Relaxed crystal structures

Ni2Sc2O5 (P-3m1), relaxed in r2SCAN+U:
{"group": "P-3m1", "cell": {"a": 3.129, "c": 11.981}, "sites": [["Ni", "2d", "1/3", "2/3", 0.0961], ["Sc", "2c", 0, 0, 0.3098], ["O", "1a", 0, 0, 0], ["O", "2d", "1/3", "2/3", 0.3754], ["O", "2d", "1/3", "2/3", 0.8089]]}

Ni2Sc2O5 (P-3), relaxed in r2SCAN+U:
{"group": "P-3", "cell": {"a": 5.269, "c": 12.035}, "sites": [["Sc", "2d", "1/3", "2/3", 0.9683], ["Sc", "2d", "1/3", "2/3", 0.2137], ["Sc", "2c", 0, 0, 0.1849], ["Ni", "6g", 0.3394, 0.0122, 0.4008], ["O", "6g", 0.3254, 0.9671, 0.0991], ["O", "6g", 0.6761, 0.9823, 0.3045], ["O", "1b", 0, 0, 0.5], ["O", "2d", "1/3", "2/3", 0.5002]]}

Ni2Sc2O5 (C2), relaxed in r2SCAN+U:
{"group": "C2", "cell": {"a": 5.296, "b": 15.194, "c": 5.203, "beta": 109.91}, "sites": [["Sc", "2b", 0, 0.5, 0.5], ["Sc", "2b", 0, 0.1025, 0.5], ["Sc", "2b", 0, 0.897, 0.5], ["Sc", "2a", 0, 0.2082, 0], ["Ni", "2a", 0, -0.0002, 0], ["Ni", "2a", 0, 0.8007, 0], ["Ni", "2b", 0, 0.6977, 0.5], ["Ni", "2b", 0, 0.3058, 0.5], ["O", "4c", 0.228, 0.001, 0.7167], ["O", "4c", 0.2364, 0.1013, 0.2564], ["O", "4c", 0.2332, 0.2103, 0.7403], ["O", "4c", 0.2673, 0.2933, 0.2606], ["O", "4c", 0.2401, 0.9021, 0.2578]]}

Ni3Sc2O6 (C2/m), relaxed in r2SCAN+U:
{"group": "C2/m", "cell": {"a": 5.287, "b": 9.102, "c": 5.15, "beta": 110.1}, "sites": [["Sc", "4g", 0, 0.1687, 0], ["Ni", "2c", 0, 0, 0.5], ["Ni", "4h", 0, 0.3418, 0.5], ["O", "4i", 0.2314, 0, 0.2611], ["O", "8j", 0.2659, 0.3212, 0.2582]]}

Ni2Sc2O5 (Cmcm), relaxed in r2SCAN+U:
{"group": "Cmcm", "cell": {"a": 2.975, "b": 9.734, "c": 12.739}, "sites": [["Sc", "4a", 0, 0, 0], ["Ni", "8f", 0, 0.2631, 0.1121], ["Sc", "4c", 0, 0.5104, 0.25], ["O", "4c", 0, 0.1587, 0.25], ["O", "8f", 0, 0.363, 0.5476], ["O", "8f", 0, 0.0917, 0.6474]]}

Ni2Sc2O5 (Pbam), relaxed in r2SCAN+U:
{"group": "Pbam", "cell": {"a": 9.712, "b": 12.8, "c": 2.967}, "sites": [["Ni", "2a", 0, 0, 0], ["Ni", "2d", 0, 0.5, 0.5], ["Ni", "4g", 0.9821, 0.2901, 0], ["Sc", "4h", 0.2268, 0.1168, 0.5], ["Sc", "4g", 0.7615, 0.1336, 0], ["O", "4h", 0.8571, 0.0361, 0.5], ["O", "4g", 0.3687, 0.0633, 0], ["O", "4h", 0.6034, 0.1397, 0.5], ["O", "4g", 0.0914, 0.1526, 0], ["O", "4h", 0.8409, 0.2429, 0.5]]}

Ni2Sc2O5 (P-1), relaxed in r2SCAN+U:
{"group": "P-1", "cell": {"a": 5.277, "b": 5.236, "c": 24.134, "alpha": 89.46, "beta": 90.71, "gamma": 119.47}, "sites": [["Sc", "2i", 0.2902, 0.3325, 0.0446], ["Sc", "2i", 0.6389, 0.0069, 0.0612], ["Sc", "2i", -0.0228, 0.6749, 0.1368], ["Sc", "2i", 0.3198, 0.3406, 0.1678], ["Sc", "2i", 0.6529, 0.0043, 0.2445], ["Sc", "2i", -0.0094, 0.6724, 0.2589], ["Ni", "2i", -0.0014, 0.0136, 0.3523], ["Ni", "2i", 0.6491, 0.3319, 0.3521], ["Ni", "2i", 0.3318, 0.6646, 0.3523], ["Ni", "2i", 0.3304, -0.0006, 0.4508], ["Ni", "2i", -0.0035, 0.3351, 0.4507], ["Ni", "2i", 0.6663, 0.6689, 0.4509], ["O", "1a", 0, 0, 0], ["O", "2i", 0.3932, 0.7052, -0.0012], ["O", "2i", 0.3199, 0.0386, 0.1036], ["O", "2i", 0.6092, 0.6437, 0.1033], ["O", "2i", 0.0019, 0.3346, 0.1018], ["O", "2i", 0.977, 0.9748, 0.2015], ["O", "2i", 0.6859, 0.366, 0.2018], ["O", "2i", 0.2935, 0.6808, 0.2018], ["O", "2i", 0.3335, 0.9875, 0.3041], ["O", "2i", 0.6757, 0.6984, 0.3042], ["O", "2i", 0.9628, 0.3267, 0.3041], ["O", "2i", 0.6617, 0.0022, 0.4024], ["O", "2i", -0.0041, 0.6692, 0.4013], ["O", "2i", 0.3287, 0.3354, 0.4013], ["O", "1b", 0, 0, 0.5], ["O", "2i", 0.3334, 0.6658, 0.5]]}

Ni2Sc2O5 (P21/c), relaxed in r2SCAN+U:
{"group": "P2_1/c", "cell": {"a": 5.163, "b": 12.603, "c": 5.886, "beta": 106.52}, "sites": [["Ni", "2a", 0, 0, 0], ["Ni", "2c", 0, 0, 0.5], ["Ni", "4e", 0.5352, 0.1076, 0.1337], ["Sc", "4e", 0.5299, 0.1085, 0.6398], ["Sc", "4e", 0.0296, 0.2426, 0.259], ["O", "4e", 0.3275, 0.2493, 0.0836], ["O", "4e", 0.7219, 0.5497, 0.1784], ["O", "4e", 0.7194, 0.5431, 0.6778], ["O", "4e", 0.1739, 0.6474, 0.0369], ["O", "4e", 0.1738, 0.6478, 0.5453]]}

Ni2Sc2O5 (Cmc21), relaxed in r2SCAN+U:
{"group": "Cmc2_1", "cell": {"a": 2.986, "b": 9.821, "c": 12.481}, "sites": [["Ni", "4a", 0, -0.0017, 0], ["Ni", "4a", 0, 0.266, 0.1087], ["Sc", "4a", 0, 0.2689, 0.3941], ["Sc", "4a", 0, 0.5181, 0.2346], ["O", "4a", 0, 0.1646, 0.2502], ["O", "4a", 0, 0.3666, 0.5524], ["O", "4a", 0, 0.357, 0.9534], ["O", "4a", 0, 0.0895, 0.6438], ["O", "4a", 0, 0.0886, 0.8504]]}

Ni2Sc2O5 (P-1), relaxed in r2SCAN+U:
{"group": "P-1", "cell": {"a": 5.898, "b": 5.169, "c": 12.617, "alpha": 86.14, "beta": 96.72, "gamma": 106.45}, "sites": [["Ni", "2i", 0.0803, 0.2729, 0.0537], ["Ni", "2i", 0.5815, 0.2675, 0.0518], ["Ni", "2i", 0.238, 0.797, 0.1575], ["Ni", "2i", 0.8034, 0.773, 0.444], ["Sc", "2i", 0.7378, 0.7894, 0.1563], ["Sc", "2i", 0.2997, 0.7578, 0.4437], ["Sc", "2i", 0.3932, 0.2801, 0.2963], ["Sc", "2i", 0.896, 0.2775, 0.3057], ["O", "2i", 0.2168, 0.574, 0.2987], ["O", "2i", 0.7192, 0.5756, 0.3008], ["O", "2i", 0.0663, 0.0793, 0.1992], ["O", "2i", 0.5734, 0.081, 0.1983], ["O", "2i", 0.9113, 0.5426, 0.0976], ["O", "2i", 0.409, 0.5393, 0.1002], ["O", "2i", 0.2513, -0.0003, 0.0023], ["O", "2i", 0.1192, 0.0644, 0.4058], ["O", "2i", 0.6114, 0.0625, 0.404], ["O", "1g", 0, 0.5, 0.5], ["O", "1h", 0.5, 0.5, 0.5]]}

Ni2Sc2O5 (P-1), relaxed in r2SCAN+U:
{"group": "P-1", "cell": {"a": 5.932, "b": 5.161, "c": 12.403, "alpha": 87.59, "beta": 89.96, "gamma": 106.67}, "sites": [["Ni", "1a", 0, 0, 0], ["Ni", "1d", 0.5, 0, 0], ["Ni", "2i", 0.1352, 0.5368, 0.1047], ["Ni", "2i", 0.632, 0.5332, 0.1024], ["Ni", "2i", 0.2639, 0.0565, 0.2088], ["Sc", "2i", 0.7634, 0.0535, 0.2067], ["Sc", "2i", 0.3812, 0.5279, 0.356], ["Sc", "2i", 0.8849, 0.5361, 0.3622], ["Sc", "2i", 0.2515, -0.0005, 0.4976], ["O", "2i", 0.2071, 0.8247, 0.35], ["O", "2i", 0.7056, 0.8263, 0.351], ["O", "2i", 0.0816, 0.3371, 0.2536], ["O", "2i", 0.5873, 0.34, 0.2523], ["O", "2i", 0.9519, 0.8051, 0.1484], ["O", "2i", 0.4501, 0.8042, 0.1493], ["O", "2i", 0.8168, 0.2687, 0.051], ["O", "2i", 0.3169, 0.2669, 0.0533], ["O", "2i", 0.0724, 0.2896, 0.4628], ["O", "2i", 0.5723, 0.2887, 0.4612]]}

Ni2Sc2O5 (P-1), relaxed in r2SCAN+U:
{"group": "P-1", "cell": {"a": 5.894, "b": 5.162, "c": 25.022, "alpha": 88.06, "beta": 90.01, "gamma": 106.4}, "sites": [["Ni", "2i", 0.069, 0.2688, 0.0245], ["Ni", "2i", 0.5652, 0.2685, 0.0245], ["Ni", "2i", 0.2027, 0.8086, 0.0766], ["Ni", "2i", 0.7006, 0.8048, 0.0759], ["Ni", "2i", 0.3323, 0.3316, 0.1288], ["Ni", "2i", 0.8257, 0.3065, 0.2727], ["Ni", "2i", 0.1917, 0.7628, 0.328], ["Ni", "2i", 0.6853, 0.7376, 0.4724], ["Sc", "2i", 0.8324, 0.3251, 0.129], ["Sc", "2i", 0.3225, 0.2932, 0.2722], ["Sc", "2i", 0.6952, 0.7769, 0.3287], ["Sc", "2i", 0.1892, 0.7522, 0.4719], ["Sc", "2i", 0.4525, 0.8142, 0.1982], ["Sc", "2i", 0.9535, 0.8132, 0.2036], ["Sc", "2i", 0.0649, 0.2577, 0.3987], ["Sc", "2i", 0.5644, 0.2557, 0.4019], ["O", "2i", 0.2512, -0.0004, -0.0002], ["O", "2i", 0.8833, 0.5359, 0.0502], ["O", "2i", 0.3843, 0.5355, 0.0513], ["O", "2i", 0.0209, 0.0779, 0.0989], ["O", "2i", 0.5174, 0.075, 0.1004], ["O", "2i", 0.1505, 0.6149, 0.1497], ["O", "2i", 0.6577, 0.6174, 0.1494], ["O", "2i", 0.2761, 0.1095, 0.1996], ["O", "2i", 0.7772, 0.111, 0.201], ["O", "2i", 0.1518, 0.5993, 0.2533], ["O", "2i", 0.6434, 0.597, 0.2525], ["O", "2i", 0.0079, 0.0325, 0.2995], ["O", "2i", 0.5092, 0.0358, 0.3008], ["O", "2i", 0.373, 0.473, 0.3488], ["O", "2i", 0.8661, 0.4694, 0.3478], ["O", "2i", 0.2408, 0.9608, 0.399], ["O", "2i", 0.7416, 0.9604, 0.4014], ["O", "2i", 0.3613, 0.4518, 0.4527], ["O", "2i", 0.869, 0.4554, 0.4517], ["O", "1b", 0, 0, 0.5], ["O", "1f", 0.5, 0, 0.5]]}

Ni2Sc2O5 (P21/c), relaxed in r2SCAN+U:
{"group": "P2_1/c", "cell": {"a": 13.309, "b": 5.907, "c": 9.906, "beta": 109.82}, "sites": [["Ni", "4e", 0.0537, 0.8769, 0.9134], ["Ni", "4e", 0.0515, 0.3728, 0.9096], ["Ni", "4e", 0.157, 0.8751, 0.2264], ["Ni", "4e", 0.4439, 0.3743, 0.3584], ["Sc", "4e", 0.157, 0.3737, 0.2245], ["Sc", "4e", 0.4438, 0.8704, 0.3517], ["Sc", "4e", 0.2909, 0.8742, 0.5331], ["Sc", "4e", 0.3113, 0.3754, 0.5487], ["O", "4e", 0.2988, 0.871, 0.1869], ["O", "4e", 0.3011, 0.3788, 0.1891], ["O", "4e", 0.1991, 0.879, 0.889], ["O", "4e", 0.1978, 0.3713, 0.8896], ["O", "4e", 0.1006, 0.8748, 0.5693], ["O", "4e", 0.0976, 0.3757, 0.5706], ["O", "4e", 0.0024, 0.8753, 0.2509], ["O", "4e", 0.4063, 0.8707, 0.9854], ["O", "4e", 0.4036, 0.3854, 0.9829], ["O", "4e", 0.5134, 0.8759, 0.7641]]}
